Relaxed crystal structures

CsBOF2 (Cmc21), relaxed in r2SCAN:
{"group": "Cmc2_1", "cell": {"a": 6.01, "b": 12.374, "c": 4.513}, "sites": [["Cs", "4a", 0, 0.6459, 0.906], ["B", "4a", 0, 0.0532, 0.337], ["O", "4a", 0, 0.0386, 0.0226], ["F", "8b", 0.1911, 0.1238, 0.409]]}

RbBOF2 (Cmc21), relaxed in r2SCAN:
{"group": "Cmc2_1", "cell": {"a": 5.563, "b": 11.842, "c": 4.468}, "sites": [["Rb", "4a", 0, 0.6466, 0.908], ["B", "4a", 0, 0.0561, 0.3373], ["O", "4a", 0, 0.0413, 0.0197], ["F", "8b", 0.2065, 0.1291, 0.411]]}

AcBO3 (P21/m), relaxed in r2SCAN:
{"group": "P2_1/m", "cell": {"a": 4.327, "b": 5.189, "c": 6.64, "beta": 110.04}, "sites": [["Ac", "2e", 0.3432, 0.25, 0.7254], ["B", "2e", 0.2451, 0.25, 0.2498], ["O", "2e", 0.4357, 0.25, 0.121], ["O", "4f", 0.1718, 0.0214, 0.3282]]}
